Relaxed structures from a DFT study of HCO adsorbed on Mo(110) precovered with 1.7 PhEt per nm²

They can include metastable forms and reference structures, such as a clean host or a free molecule. Learned potentials proposed many of the starting structures, and made any amorphous part.

A slab (C25H31Mo100O), relaxed in rev-vdW-DF2 with the first 50 atoms held:
157
Lattice="13.6343 0 0 -4.5448 12.8545 0 0 0 25" pbc="T T F"
Mo 0 0 6
Mo 2.727 0 6
Mo 5.454 0 6
Mo 8.181 0 6
Mo 10.907 0 6
Mo -0.909 2.571 6
Mo 1.818 2.571 6
Mo 4.545 2.571 6
Mo 7.272 2.571 6
Mo 9.998 2.571 6
Mo -1.818 5.142 6
Mo 0.909 5.142 6
Mo 3.636 5.142 6
Mo 6.363 5.142 6
Mo 9.089 5.142 6
Mo -2.727 7.713 6
Mo 0 7.713 6
Mo 2.727 7.713 6
Mo 5.454 7.713 6
Mo 8.181 7.713 6
Mo -3.636 10.284 6
Mo -0.909 10.284 6
Mo 1.818 10.284 6
Mo 4.545 10.284 6
Mo 7.272 10.284 6
Mo 0.909 1.286 8.226
Mo 3.636 1.286 8.226
Mo 6.363 1.286 8.226
Mo 9.089 1.286 8.226
Mo 11.816 1.286 8.226
Mo 0 3.856 8.226
Mo 2.727 3.856 8.226
Mo 5.454 3.856 8.226
Mo 8.181 3.856 8.226
Mo 10.907 3.856 8.226
Mo -0.909 6.427 8.226
Mo 1.818 6.427 8.226
Mo 4.545 6.427 8.226
Mo 7.272 6.427 8.226
Mo 9.999 6.427 8.226
Mo -1.818 8.998 8.226
Mo 0.909 8.998 8.226
Mo 3.636 8.998 8.226
Mo 6.363 8.998 8.226
Mo 9.089 8.998 8.226
Mo -2.727 11.569 8.226
Mo 0 11.569 8.226
Mo 2.727 11.569 8.226
Mo 5.454 11.569 8.226
Mo 8.181 11.569 8.226
Mo 0.021 0.037 10.385
Mo 1.836 2.583 10.441
Mo 7.274 2.55 10.449
Mo 3.65 5.141 10.437
Mo 9.095 5.138 10.444
Mo -2.72 7.721 10.449
Mo 5.432 7.71 10.447
Mo 1.831 10.288 10.435
Mo 2.712 0.011 10.451
Mo 5.453 0.008 10.472
Mo 4.544 2.582 10.46
Mo 9.984 2.568 10.455
Mo 12.719 2.578 10.475
Mo 0.924 5.133 10.468
Mo 6.377 5.124 10.467
Mo 11.807 5.163 10.455
Mo -0.004 7.697 10.452
Mo 2.702 7.707 10.454
Mo 8.184 7.703 10.472
Mo -3.635 10.291 10.461
Mo -0.896 10.27 10.459
Mo 4.556 10.281 10.499
Mo 7.265 10.276 10.467
Mo 6.379 12.842 10.475
Mo 3.668 12.853 10.451
Mo 6.39 1.283 12.565
Mo 9.121 1.272 12.594
Mo 11.829 1.25 12.571
Mo 5.472 3.839 12.583
Mo -0.029 3.863 12.577
Mo -0.894 6.425 12.572
Mo 1.836 6.393 12.58
Mo 4.556 6.414 12.566
Mo 7.216 6.458 12.605
Mo -1.855 8.995 12.582
Mo 9.066 9.005 12.611
Mo -2.702 11.55 12.584
Mo -0.036 11.558 12.573
Mo 8.259 11.62 12.595
Mo 0.931 1.283 12.679
Mo 3.676 1.268 12.748
Mo 2.739 3.837 12.696
Mo 8.193 3.86 12.696
Mo 9.986 6.41 12.693
Mo 3.606 8.919 12.713
Mo 0.909 9.007 12.697
Mo 6.398 8.951 12.703
Mo 2.778 11.559 12.674
Mo 5.443 11.551 12.686
Mo 10.942 3.839 12.752
C 7.752 10.225 14.134
O 6.328 10.324 14.263
C 1.052 2.954 14.583
C 8.411 5.609 14.582
C 0.998 10.664 14.576
C 2.093 0.737 14.834
C 9.418 3.366 14.803
H 0.16 3.575 14.833
H 7.523 6.237 14.842
C 2.126 8.491 14.824
H 0.078 11.241 14.833
C 3.413 1.345 14.939
C 0.883 1.52 14.862
C 3.502 2.792 14.915
C 2.331 3.611 14.874
C 10.745 3.966 14.929
C 8.215 4.173 14.858
C 10.852 5.412 14.894
C 9.694 6.249 14.879
C 0.88 9.227 14.869
C 3.419 9.151 14.92
C 3.453 10.601 14.934
C 2.257 11.365 14.861
H 8.19 9.929 15.105
H 12.384 1.43 15.176
H 9.331 2.328 15.158
H -1.834 5.845 15.234
H 2.089 7.442 15.152
H -2.534 12.543 15.157
H 4.428 3.235 15.284
H 9.724 7.238 15.339
H -1.224 9.136 15.316
H 4.361 11.074 15.314
H 2.23 12.363 15.306
H 4.212 0.784 15.432
H 11.524 3.401 15.447
H 2.342 4.59 15.356
H 4.257 8.611 15.367
H 6.177 4.322 15.471
H 8.699 12.786 15.529
C -0.319 1.028 15.635
H 6.863 2.686 15.614
H -0.338 7.622 15.588
C -0.27 8.719 15.707
C 7.084 3.759 15.769
C -0.271 1.421 17.118
H -0.23 2.515 17.239
C 7.391 4.03 17.248
C -0.124 9.082 17.191
H -0.086 10.174 17.326
H 7.593 5.099 17.418
H 0.622 0.998 17.602
H 8.279 3.465 17.573
H 0.803 8.66 17.607
H 12.475 1.052 17.652
H -0.972 8.696 17.777
H 6.546 3.736 17.889

A slab (C25H31Mo100O), relaxed in rev-vdW-DF2 with the first 50 atoms held:
157
Lattice="13.6343 0 0 -4.5448 12.8545 0 0 0 25" pbc="T T F"
Mo 0 0 6
Mo 2.727 0 6
Mo 5.454 0 6
Mo 8.181 0 6
Mo 10.907 0 6
Mo -0.909 2.571 6
Mo 1.818 2.571 6
Mo 4.545 2.571 6
Mo 7.272 2.571 6
Mo 9.998 2.571 6
Mo -1.818 5.142 6
Mo 0.909 5.142 6
Mo 3.636 5.142 6
Mo 6.363 5.142 6
Mo 9.089 5.142 6
Mo -2.727 7.713 6
Mo 0 7.713 6
Mo 2.727 7.713 6
Mo 5.454 7.713 6
Mo 8.181 7.713 6
Mo -3.636 10.284 6
Mo -0.909 10.284 6
Mo 1.818 10.284 6
Mo 4.545 10.284 6
Mo 7.272 10.284 6
Mo 0.909 1.286 8.226
Mo 3.636 1.286 8.226
Mo 6.363 1.286 8.226
Mo 9.089 1.286 8.226
Mo 11.816 1.286 8.226
Mo 0 3.856 8.226
Mo 2.727 3.856 8.226
Mo 5.454 3.856 8.226
Mo 8.181 3.856 8.226
Mo 10.907 3.856 8.226
Mo -0.909 6.427 8.226
Mo 1.818 6.427 8.226
Mo 4.545 6.427 8.226
Mo 7.272 6.427 8.226
Mo 9.999 6.427 8.226
Mo -1.818 8.998 8.226
Mo 0.909 8.998 8.226
Mo 3.636 8.998 8.226
Mo 6.363 8.998 8.226
Mo 9.089 8.998 8.226
Mo -2.727 11.569 8.226
Mo 0 11.569 8.226
Mo 2.727 11.569 8.226
Mo 5.454 11.569 8.226
Mo 8.181 11.569 8.226
Mo -0.887 2.562 10.444
Mo 4.565 2.572 10.415
Mo 0.893 5.139 10.447
Mo 6.374 5.142 10.438
Mo 11.815 5.126 10.447
Mo 0.004 7.712 10.443
Mo 8.187 7.702 10.437
Mo 9.955 10.265 10.411
Mo 6.372 12.847 10.436
Mo 0.006 0.006 10.483
Mo 2.734 0.002 10.464
Mo 5.46 -0.001 10.464
Mo 1.842 2.559 10.478
Mo 7.258 2.58 10.453
Mo 10.002 2.573 10.475
Mo 3.632 5.148 10.475
Mo 9.09 5.152 10.464
Mo -2.715 7.695 10.47
Mo 2.713 7.741 10.454
Mo 5.468 7.709 10.471
Mo -0.915 10.275 10.476
Mo 1.824 10.297 10.456
Mo 4.544 10.266 10.451
Mo 7.251 10.28 10.46
Mo 3.648 12.842 10.464
Mo 6.384 1.272 12.594
Mo 9.076 1.296 12.576
Mo 0.035 3.842 12.573
Mo 2.748 3.883 12.555
Mo 10.933 3.864 12.572
Mo 10.017 6.415 12.586
Mo 4.532 6.457 12.571
Mo -1.856 9.038 12.608
Mo 3.647 8.995 12.591
Mo 6.39 8.991 12.584
Mo 9.09 8.97 12.556
Mo -2.731 11.479 12.64
Mo 0.003 11.631 12.629
Mo 2.718 11.576 12.58
Mo 0.937 1.332 12.664
Mo 3.686 1.288 12.653
Mo 11.85 1.259 12.689
Mo 5.473 3.838 12.673
Mo 8.227 3.833 12.749
Mo -0.883 6.427 12.683
Mo 1.845 6.41 12.743
Mo 7.275 6.398 12.699
Mo 0.889 9.006 12.707
Mo 8.22 11.536 12.736
Mo 5.469 11.562 12.686
C -1.674 12.527 14.154
O 2.374 1.013 14.253
C 10.257 0.534 14.571
C 5.633 5.575 14.577
C -0.623 8.256 14.6
H 9.366 1.16 14.819
C 6.641 3.345 14.846
H 4.749 6.21 14.823
C 1.821 7.995 14.785
C 12.694 0.305 14.862
C 11.549 1.182 14.862
C 7.968 3.938 14.941
C 5.441 4.14 14.851
C 8.079 5.384 14.909
C 0.34 5.987 14.881
C 6.916 6.214 14.882
C 1.679 6.549 14.918
C -0.818 6.826 14.866
H -1.497 8.892 14.88
C 0.682 8.888 14.874
C 6.688 11.138 14.913
C 8.014 11.714 14.942
C 5.524 11.964 14.872
H 3.3 4.05 15.135
H 2.785 8.409 15.121
H -1.252 12.234 15.131
H 0.01 0.724 15.213
H 6.55 2.302 15.18
H 10.922 3.223 15.193
H 0.231 4.955 15.233
H 9.02 5.821 15.263
H -1.741 6.482 15.338
H 6.941 7.201 15.348
H 6.581 10.103 15.258
H 4.595 11.622 15.333
H 8.752 3.37 15.448
H 2.462 5.993 15.438
H 8.827 11.139 15.391
H 4.159 2.567 15.544
H -1.021 2.887 15.59
C 4.227 3.665 15.619
H -0.007 10.803 15.553
C 11.594 2.468 15.659
H 1.74 10.576 15.663
C 0.771 10.067 15.815
C 11.201 2.271 17.13
C 4.247 4.097 17.091
H 10.178 1.875 17.218
H 4.279 5.194 17.186
C 0.613 9.648 17.283
H -0.361 9.162 17.45
H 11.88 1.556 17.619
H 3.352 3.735 17.619
H 5.135 3.693 17.601
H 1.398 8.934 17.575
H 11.247 3.222 17.682
H 0.676 10.519 17.952

A slab (C25H31Mo100O), relaxed in rev-vdW-DF2 with the first 50 atoms held:
157
Lattice="13.6343 0 0 -4.5448 12.8545 0 0 0 25" pbc="T T F"
Mo 0 0 6
Mo 2.727 0 6
Mo 5.454 0 6
Mo 8.181 0 6
Mo 10.907 0 6
Mo -0.909 2.571 6
Mo 1.818 2.571 6
Mo 4.545 2.571 6
Mo 7.272 2.571 6
Mo 9.998 2.571 6
Mo -1.818 5.142 6
Mo 0.909 5.142 6
Mo 3.636 5.142 6
Mo 6.363 5.142 6
Mo 9.089 5.142 6
Mo -2.727 7.713 6
Mo 0 7.713 6
Mo 2.727 7.713 6
Mo 5.454 7.713 6
Mo 8.181 7.713 6
Mo -3.636 10.284 6
Mo -0.909 10.284 6
Mo 1.818 10.284 6
Mo 4.545 10.284 6
Mo 7.272 10.284 6
Mo 0.909 1.286 8.226
Mo 3.636 1.286 8.226
Mo 6.363 1.286 8.226
Mo 9.089 1.286 8.226
Mo 11.816 1.286 8.226
Mo 0 3.856 8.226
Mo 2.727 3.856 8.226
Mo 5.454 3.856 8.226
Mo 8.181 3.856 8.226
Mo 10.907 3.856 8.226
Mo -0.909 6.427 8.226
Mo 1.818 6.427 8.226
Mo 4.545 6.427 8.226
Mo 7.272 6.427 8.226
Mo 9.999 6.427 8.226
Mo -1.818 8.998 8.226
Mo 0.909 8.998 8.226
Mo 3.636 8.998 8.226
Mo 6.363 8.998 8.226
Mo 9.089 8.998 8.226
Mo -2.727 11.569 8.226
Mo 0 11.569 8.226
Mo 2.727 11.569 8.226
Mo 5.454 11.569 8.226
Mo 8.181 11.569 8.226
Mo 0.002 0.047 10.404
Mo -0.898 2.575 10.435
Mo 4.546 2.552 10.45
Mo 0.92 5.149 10.445
Mo 6.372 5.131 10.442
Mo 5.457 7.679 10.443
Mo 10.905 7.694 10.449
Mo -0.904 10.279 10.433
Mo 1.815 10.305 10.447
Mo 2.726 0.011 10.475
Mo 5.47 0.001 10.452
Mo 1.822 2.595 10.462
Mo 7.26 2.563 10.457
Mo 9.998 2.57 10.479
Mo -1.803 5.136 10.469
Mo 3.651 5.124 10.475
Mo 9.08 5.16 10.455
Mo -0.025 7.714 10.462
Mo 2.7 7.726 10.46
Mo 8.19 7.721 10.456
Mo -3.632 10.286 10.464
Mo 4.564 10.264 10.472
Mo 7.271 10.274 10.465
Mo 3.661 12.847 10.467
Mo 6.376 12.835 10.455
Mo 9.103 1.246 12.582
Mo 3.657 1.289 12.57
Mo 6.379 1.265 12.583
Mo 2.747 3.852 12.59
Mo 10.884 3.876 12.574
Mo -0.879 6.431 12.595
Mo 1.825 6.397 12.575
Mo 10.005 6.419 12.581
Mo 4.511 6.47 12.585
Mo 3.622 8.965 12.571
Mo 9.047 8.976 12.602
Mo 2.771 11.524 12.588
Mo -2.755 11.576 12.578
Mo 8.258 11.604 12.62
Mo 0.949 1.285 12.745
Mo 11.845 1.279 12.693
Mo 0.003 3.838 12.687
Mo 5.475 3.859 12.693
Mo 7.262 6.404 12.685
Mo -1.828 9.001 12.678
Mo 0.926 8.992 12.746
Mo 6.378 8.967 12.665
Mo 0.018 11.543 12.684
Mo 5.433 11.543 12.668
Mo 8.219 3.812 12.752
C 7.722 10.181 14.124
O 6.296 10.318 14.259
C 11.987 3.007 14.591
C 5.704 5.648 14.573
C -1.618 10.721 14.617
C 6.709 3.408 14.829
H 11.1 3.634 14.84
H 4.818 6.281 14.827
C -0.592 8.472 14.791
C 0.844 10.502 14.836
C 13.022 0.789 14.875
C 0.711 1.39 14.942
C 11.816 1.573 14.879
C 0.806 2.836 14.894
C -0.364 3.658 14.87
C 8.035 4.004 14.932
C 5.506 4.213 14.857
C 8.146 5.451 14.885
C 6.987 6.285 14.876
C 0.758 9.04 14.913
C -1.778 9.289 14.858
H -2.502 11.34 14.883
C -0.32 11.348 14.861
H -0.69 7.428 15.128
H 8.151 9.846 15.09
H 9.684 1.481 15.206
H 6.62 2.373 15.189
H 9.097 5.887 15.218
H 1.788 10.937 15.189
H 8.393 12.605 15.213
H 1.738 3.281 15.25
H -0.343 4.642 15.344
H 7.018 7.28 15.324
H 1.511 0.835 15.44
H 8.818 3.441 15.445
H 3.463 4.371 15.45
H -2.672 8.908 15.356
H -0.267 12.322 15.354
H 1.77 7.23 15.482
H 2.785 8.673 15.532
H 4.149 2.74 15.635
H 6.008 12.847 15.585
C 10.618 1.091 15.667
C 4.367 3.815 15.768
C 1.77 8.301 15.769
C 10.675 1.51 17.142
H 10.711 2.607 17.244
C 4.661 4.121 17.244
C 1.492 8.445 17.271
H 4.857 5.194 17.39
H 0.495 8.054 17.527
H 11.575 1.101 17.628
H 5.546 3.567 17.59
H 1.525 9.502 17.576
H 9.794 1.145 17.69
H 3.81 3.84 17.883
H 2.237 7.895 17.864

A slab (C25H31Mo100O), relaxed in rev-vdW-DF2 with the first 50 atoms held:
157
Lattice="13.6343 0 0 -4.5448 12.8545 0 0 0 25" pbc="T T F"
Mo 0 0 6
Mo 2.727 0 6
Mo 5.454 0 6
Mo 8.181 0 6
Mo 10.907 0 6
Mo -0.909 2.571 6
Mo 1.818 2.571 6
Mo 4.545 2.571 6
Mo 7.272 2.571 6
Mo 9.998 2.571 6
Mo -1.818 5.142 6
Mo 0.909 5.142 6
Mo 3.636 5.142 6
Mo 6.363 5.142 6
Mo 9.089 5.142 6
Mo -2.727 7.713 6
Mo 0 7.713 6
Mo 2.727 7.713 6
Mo 5.454 7.713 6
Mo 8.181 7.713 6
Mo -3.636 10.284 6
Mo -0.909 10.284 6
Mo 1.818 10.284 6
Mo 4.545 10.284 6
Mo 7.272 10.284 6
Mo 0.909 1.286 8.226
Mo 3.636 1.286 8.226
Mo 6.363 1.286 8.226
Mo 9.089 1.286 8.226
Mo 11.816 1.286 8.226
Mo 0 3.856 8.226
Mo 2.727 3.856 8.226
Mo 5.454 3.856 8.226
Mo 8.181 3.856 8.226
Mo 10.907 3.856 8.226
Mo -0.909 6.427 8.226
Mo 1.818 6.427 8.226
Mo 4.545 6.427 8.226
Mo 7.272 6.427 8.226
Mo 9.999 6.427 8.226
Mo -1.818 8.998 8.226
Mo 0.909 8.998 8.226
Mo 3.636 8.998 8.226
Mo 6.363 8.998 8.226
Mo 9.089 8.998 8.226
Mo -2.727 11.569 8.226
Mo 0 11.569 8.226
Mo 2.727 11.569 8.226
Mo 5.454 11.569 8.226
Mo 8.181 11.569 8.226
Mo 1.8 2.541 10.374
Mo -0.9 2.558 10.449
Mo 7.271 2.58 10.45
Mo 11.809 5.13 10.447
Mo 5.478 7.714 10.437
Mo 1.829 10.292 10.434
Mo 7.284 10.275 10.428
Mo -4.539 12.84 10.432
Mo 0.906 12.852 10.446
Mo 2.717 0.01 10.455
Mo 8.156 0.008 10.453
Mo 4.536 2.568 10.488
Mo 9.982 2.595 10.453
Mo 0.911 5.138 10.479
Mo 6.367 5.138 10.483
Mo 3.623 5.161 10.475
Mo 9.088 5.154 10.456
Mo -2.705 7.692 10.472
Mo 0.011 7.715 10.451
Mo 2.75 7.711 10.48
Mo 8.193 7.71 10.464
Mo -3.626 10.271 10.478
Mo -0.91 10.304 10.45
Mo 4.552 10.287 10.46
Mo 6.356 12.853 10.473
Mo 10.908 3.822 12.547
Mo 3.661 9.039 12.55
Mo 3.634 1.268 12.586
Mo 11.79 1.281 12.561
Mo 0.02 3.804 12.561
Mo 2.679 3.788 12.617
Mo 7.263 6.445 12.602
Mo 9.981 6.455 12.604
Mo 0.898 8.968 12.618
Mo 6.372 8.997 12.573
Mo 9.079 8.993 12.577
Mo 5.477 11.543 12.572
Mo 0.021 11.592 12.551
Mo 2.733 11.572 12.583
Mo 9.118 1.242 12.732
Mo 0.915 1.273 12.663
Mo 6.355 1.323 12.699
Mo 8.168 3.847 12.713
Mo 5.386 3.936 12.655
Mo -0.911 6.33 12.685
Mo 4.609 6.454 12.704
Mo 8.199 11.568 12.704
Mo 1.802 6.495 12.777
Mo -1.756 9.007 12.756
Mo -2.694 11.548 12.756
C 3.706 4.812 14.17
O 3.31 6.184 14.291
C 12.842 0.398 14.589
C 6.637 2.994 14.643
C -1.96 7.191 14.735
C -0.215 8.974 14.731
C 7.587 0.721 14.766
H 11.934 0.994 14.84
C 0.424 6.543 14.777
C 0.847 7.945 14.751
C 9.416 11.073 14.835
C 1.665 0.32 14.889
C 0.47 1.096 14.852
C 8.929 1.284 14.914
C 6.41 1.56 14.871
C 9.071 2.724 14.903
H 5.792 3.634 14.95
C 7.941 3.595 14.907
C -0.966 6.168 14.909
C -1.629 8.607 14.884
C -2.918 11.725 14.936
C 8.175 11.816 14.876
H 10.641 6.909 15.016
H 2.931 12.529 15.094
H 10.033 3.117 15.244
H 4.051 4.473 15.164
H 1.131 5.814 15.189
H 0.066 9.932 15.183
H 9.363 10.027 15.169
H 2.578 0.8 15.251
H 0.459 2.085 15.315
H -0.643 4.073 15.28
H 11.3 4.596 15.349
H 1.756 8.194 15.308
H 6.057 11.645 15.255
H 9.691 0.692 15.424
H 8.006 4.575 15.384
H 4.379 1.742 15.498
H -2.264 9.21 15.539
H -2.105 11.214 15.456
H 5.014 0.085 15.571
C -1.308 4.889 15.63
H 6.986 10.19 15.602
C 7.016 11.29 15.691
C 5.269 1.142 15.769
C -1.203 5.026 17.154
C 7.096 11.705 17.166
C 5.591 1.341 17.257
H 7.089 12.802 17.271
H 5.831 2.394 17.469
H -0.18 5.299 17.454
H -1.884 5.808 17.523
H 6.458 0.731 17.553
H 8.024 11.332 17.625
H 12.17 4.08 17.652
H 6.244 11.303 17.735
H 4.737 1.051 17.888

A slab (C24H30Mo100), relaxed in rev-vdW-DF2 with the first 50 atoms held:
154
Lattice="13.6343 0 0 -4.5448 12.8545 0 0 0 25" pbc="T T F"
Mo 0 0 6
Mo 2.727 0 6
Mo 5.454 0 6
Mo 8.181 0 6
Mo 10.907 0 6
Mo -0.909 2.571 6
Mo 1.818 2.571 6
Mo 4.545 2.571 6
Mo 7.272 2.571 6
Mo 9.998 2.571 6
Mo -1.818 5.142 6
Mo 0.909 5.142 6
Mo 3.636 5.142 6
Mo 6.363 5.142 6
Mo 9.089 5.142 6
Mo -2.727 7.713 6
Mo 0 7.713 6
Mo 2.727 7.713 6
Mo 5.454 7.713 6
Mo 8.181 7.713 6
Mo -3.636 10.284 6
Mo -0.909 10.284 6
Mo 1.818 10.284 6
Mo 4.545 10.284 6
Mo 7.272 10.284 6
Mo 0.909 1.286 8.226
Mo 3.636 1.286 8.226
Mo 6.363 1.286 8.226
Mo 9.089 1.286 8.226
Mo 11.816 1.286 8.226
Mo 0 3.856 8.226
Mo 2.727 3.856 8.226
Mo 5.454 3.856 8.226
Mo 8.181 3.856 8.226
Mo 10.907 3.856 8.226
Mo -0.909 6.427 8.226
Mo 1.818 6.427 8.226
Mo 4.545 6.427 8.226
Mo 7.272 6.427 8.226
Mo 9.999 6.427 8.226
Mo -1.818 8.998 8.226
Mo 0.909 8.998 8.226
Mo 3.636 8.998 8.226
Mo 6.363 8.998 8.226
Mo 9.089 8.998 8.226
Mo -2.727 11.569 8.226
Mo 0 11.569 8.226
Mo 2.727 11.569 8.226
Mo 5.454 11.569 8.226
Mo 8.181 11.569 8.226
Mo 8.197 0.003 10.449
Mo 1.829 2.573 10.438
Mo 7.271 2.555 10.448
Mo 3.65 5.143 10.438
Mo 9.097 5.138 10.444
Mo 0.002 7.693 10.449
Mo 1.828 10.284 10.435
Mo -4.541 12.849 10.432
Mo 2.708 0.008 10.452
Mo 5.451 0.006 10.477
Mo 4.542 2.582 10.459
Mo 9.984 2.57 10.457
Mo 12.723 2.574 10.475
Mo 0.93 5.136 10.468
Mo 6.378 5.128 10.471
Mo -1.824 5.16 10.454
Mo -2.717 7.721 10.45
Mo 2.711 7.711 10.464
Mo 5.434 7.723 10.456
Mo 8.188 7.702 10.463
Mo -3.627 10.281 10.459
Mo -0.895 10.272 10.463
Mo 4.539 10.296 10.461
Mo 7.278 10.278 10.45
Mo 6.369 12.847 10.466
Mo 11.823 1.248 12.575
Mo 6.386 1.287 12.566
Mo 9.104 1.274 12.589
Mo 5.47 3.845 12.585
Mo -0.023 3.862 12.577
Mo -0.891 6.419 12.572
Mo 1.85 6.415 12.592
Mo 4.563 6.409 12.573
Mo 7.229 6.47 12.606
Mo -1.834 8.993 12.585
Mo 6.406 8.995 12.598
Mo 9.089 9.007 12.59
Mo 5.478 11.543 12.59
Mo -2.717 11.552 12.589
Mo -0.035 11.569 12.579
Mo 8.191 11.56 12.582
Mo 0.926 1.277 12.691
Mo 2.737 3.833 12.69
Mo 10.946 3.826 12.747
Mo 8.196 3.866 12.693
Mo 10 6.41 12.688
Mo 0.92 8.999 12.685
Mo 3.673 8.972 12.744
Mo 2.753 11.546 12.685
Mo 3.676 1.268 12.751
C 1.045 2.955 14.591
C 8.418 5.622 14.585
C 1.081 10.697 14.576
C 2.095 0.74 14.84
C 9.416 3.377 14.812
H 0.153 3.574 14.846
H 7.535 6.256 14.846
C 2.105 8.471 14.811
H 0.188 11.315 14.834
C 3.413 1.352 14.943
C 0.883 1.52 14.871
C 3.497 2.799 14.915
C 2.325 3.614 14.871
C 10.745 3.967 14.931
C 8.217 4.187 14.859
C 10.86 5.413 14.891
C 9.704 6.253 14.878
C 3.428 9.075 14.935
C 0.896 9.264 14.857
C 3.53 10.518 14.917
C 2.366 11.345 14.867
H 2.021 7.426 15.147
H 12.386 1.418 15.201
H 9.324 2.338 15.163
H -1.824 5.843 15.228
H -2.528 12.547 15.167
H 4.423 3.247 15.28
H 2.335 4.597 15.348
H 9.741 7.248 15.326
H -1.212 9.266 15.299
H 4.469 10.958 15.268
H 2.385 12.331 15.338
H 4.213 0.796 15.438
H 11.521 3.399 15.447
H 4.228 8.5 15.406
H 6.173 4.337 15.453
H 6.856 2.702 15.604
H -0.393 7.716 15.58
H 8.714 12.782 15.557
C -0.311 1.026 15.655
C -0.278 8.809 15.694
C 7.076 3.774 15.76
C -0.252 1.425 17.136
C 7.371 4.047 17.241
C -0.121 9.172 17.177
H -0.218 2.52 17.252
H -0.038 10.262 17.309
H 7.572 5.116 17.411
H 0.649 1.011 17.614
H 8.254 3.481 17.575
H 0.787 8.713 17.597
H 12.501 1.052 17.68
H -0.985 8.823 17.762
H 6.519 3.756 17.875
